Relaxed crystal structures

BaY2MgO5 (Immm), relaxed in r2SCAN:
{"group": "Immm", "cell": {"a": 3.769, "b": 5.78, "c": 11.36}, "sites": [["Ba", "2a", 0, 0, 0], ["Y", "4j", 0.5, 0, 0.2953], ["Mg", "2c", 0.5, 0.5, 0], ["O", "2d", 0.5, 0, 0.5], ["O", "8l", 0, 0.2398, 0.3514]]}

Y2O3 (R-3c), relaxed in PBEsol:
{"group": "R-3c", "cell": {"a": 5.753, "c": 14.945}, "sites": [["Y", "12c", 0, 0, 0.3586], ["O", "18e", 0.2919, 0, 0.25]]}
